Relaxed structures: Fm-3m ThGe(100) on P63/mmc Ru(0001)

5 cells of ThGe(100) on 15 of Ru(0001), with [031] along [7-5-20]; the film is strained by +3.3% and −0.6% in the plane and +0.0% along its normal. The learned potential PET-MAD placed the film on the substrate, for up to three pairs of terminations. DFT then relaxed up to 6 Å on each side of the interface, with the rest of the substrate held and the rest of the film rigid, and the same atoms of each slab alone.

The interface (20 Ge, 90 Ru and 20 Th atoms), relaxed in r2SCAN+rVV10:
130
Lattice="-2.6992 9.3502 0 -9.4471 -2.3375 0 0 0 35.84" pbc="T T F"
Ru -9.446 -0.78 6.886
Ru -6.747 -0.78 6.886
Ru -4.048 -0.78 6.886
Ru -8.097 1.557 6.886
Ru -5.397 1.557 6.886
Ru -2.698 1.557 6.886
Ru -9.446 3.895 6.886
Ru -6.747 3.895 6.886
Ru -4.048 3.895 6.886
Ru -1.349 3.895 6.886
Ru -10.796 6.232 6.886
Ru -8.097 6.232 6.886
Ru -5.397 6.232 6.886
Ru -2.698 6.232 6.886
Ru -4.048 8.57 6.886
Ru -8.097 -1.558 8.938
Ru -9.447 0.78 8.938
Ru -6.748 0.78 8.938
Ru -4.049 0.779 8.938
Ru -1.349 0.78 8.938
Ru -10.796 3.117 8.938
Ru -8.097 3.117 8.938
Ru -5.398 3.117 8.938
Ru -2.699 3.117 8.938
Ru -9.447 5.455 8.938
Ru -6.748 5.455 8.938
Ru -4.049 5.455 8.938
Ru -8.097 7.792 8.938
Ru -5.398 7.792 8.938
Ru -2.699 7.792 8.938
Ru -9.448 -0.78 11.09
Ru -6.749 -0.78 11.09
Ru -4.049 -0.78 11.09
Ru -8.098 1.557 11.09
Ru -5.399 1.557 11.09
Ru -2.7 1.557 11.09
Ru -9.448 3.895 11.09
Ru -6.749 3.895 11.09
Ru -4.049 3.895 11.09
Ru -1.35 3.895 11.09
Ru -10.797 6.232 11.09
Ru -8.098 6.232 11.09
Ru -5.399 6.232 11.09
Ru -2.7 6.232 11.09
Ru -4.049 8.57 11.09
Ru -8.096 -1.55 13.243
Ru -9.436 0.777 13.248
Ru -6.742 0.771 13.239
Ru -4.039 0.782 13.246
Ru -1.346 0.796 13.226
Ru -10.776 3.112 13.236
Ru -8.105 3.106 13.237
Ru -5.383 3.108 13.235
Ru -2.693 3.109 13.237
Ru -9.445 5.444 13.226
Ru -6.75 5.441 13.222
Ru -4.044 5.447 13.218
Ru -8.097 7.798 13.24
Ru -5.399 7.799 13.213
Ru -2.691 7.794 13.229
Ru -4.046 -0.779 15.342
Ru -6.751 3.876 15.319
Ru -4.041 3.902 15.349
Ru -10.773 6.242 15.337
Ru -8.115 6.229 15.326
Ru -5.398 6.237 15.286
Ru -2.705 6.224 15.299
Ru -4.059 8.589 15.321
Ru -9.454 -0.776 15.373
Ru -6.751 -0.791 15.384
Ru -8.095 1.563 15.378
Ru -5.39 1.552 15.372
Ru -2.714 1.566 15.39
Ru -9.443 3.903 15.385
Ru -1.347 3.902 15.365
Ru -6.739 5.444 17.309
Ru -2.689 7.79 17.318
Ru -1.363 0.778 17.44
Ru -5.369 3.099 17.445
Ru -4.071 5.481 17.406
Ru -5.36 7.752 17.39
Ru -8.164 -1.59 17.491
Ru -4.082 0.698 17.492
Ru -9.449 0.757 17.45
Ru -6.742 0.827 17.455
Ru -10.858 3.143 17.452
Ru -8.044 3.11 17.484
Ru -2.703 3.195 17.477
Ru -9.436 5.459 17.537
Ru -8.014 7.733 17.468
Ge -9.699 -0.68 19.577
Ge -6.475 2.243 19.595
Ge -3.123 4.924 19.639
Ge -6.334 8.323 19.598
Th -6.652 -0.875 19.923
Th -9.54 2.442 19.939
Th -6.394 5.27 19.915
Th -3.073 7.968 19.91
Th -3.348 1.942 19.96
Ge -9.459 5.45 20.009
Th -3.228 4.981 22.841
Ge -6.623 -0.832 22.919
Th -9.717 -0.621 22.871
Ge -3.374 1.952 22.92
Th -6.475 2.188 22.862
Ge -9.574 2.403 22.915
Ge -6.318 5.23 22.88
Th -9.449 5.464 22.892
Ge -3.136 8.036 22.88
Th -6.23 8.277 22.855
Th -6.613 -0.851 25.88
Ge -9.723 -0.614 25.889
Th -3.374 1.954 25.88
Ge -6.484 2.191 25.889
Th -9.582 2.421 25.88
Ge -3.245 4.996 25.889
Th -6.343 5.226 25.88
Ge -9.453 5.463 25.889
Th -3.104 8.031 25.88
Ge -6.214 8.268 25.889
Th -9.722 -0.617 28.813
Th -6.482 2.188 28.813
Th -3.244 4.993 28.813
Th -9.452 5.461 28.813
Th -6.213 8.266 28.813
Ge -6.614 -0.849 28.98
Ge -3.375 1.956 28.98
Ge -9.583 2.424 28.98
Ge -6.344 5.229 28.98
Ge -3.105 8.034 28.98

The strained slab of Fm-3m ThGe(100) alone (20 Ge and 20 Th atoms), relaxed in r2SCAN+rVV10:
40
Lattice="-2.6992 9.3502 0 -9.4471 -2.3375 0 0 0 22.4" pbc="T T F"
Ge -9.723 -0.6 6.624
Ge -6.484 2.205 6.624
Ge -3.245 5.01 6.624
Ge -9.453 5.478 6.624
Ge -6.214 8.283 6.624
Th -6.619 -0.835 6.772
Th -3.38 1.97 6.772
Th -9.588 2.438 6.772
Th -6.349 5.243 6.773
Th -3.11 8.048 6.772
Ge -6.619 -0.834 9.704
Th -9.723 -0.601 9.676
Ge -3.38 1.971 9.704
Th -6.484 2.204 9.676
Ge -9.588 2.438 9.704
Th -3.245 5.009 9.676
Ge -6.35 5.243 9.704
Th -9.453 5.476 9.676
Ge -3.11 8.049 9.704
Th -6.214 8.281 9.677
Th -6.615 -0.836 12.696
Ge -9.725 -0.6 12.706
Th -3.376 1.968 12.696
Ge -6.486 2.205 12.706
Th -9.584 2.436 12.696
Ge -3.247 5.01 12.706
Th -6.345 5.241 12.696
Ge -9.455 5.478 12.706
Th -3.106 8.046 12.696
Ge -6.216 8.283 12.706
Th -9.723 -0.602 15.63
Th -6.484 2.203 15.63
Th -3.245 5.008 15.63
Th -9.453 5.475 15.63
Th -6.214 8.28 15.63
Ge -6.616 -0.834 15.797
Ge -3.377 1.971 15.797
Ge -9.585 2.439 15.797
Ge -6.346 5.244 15.797
Ge -3.107 8.049 15.797
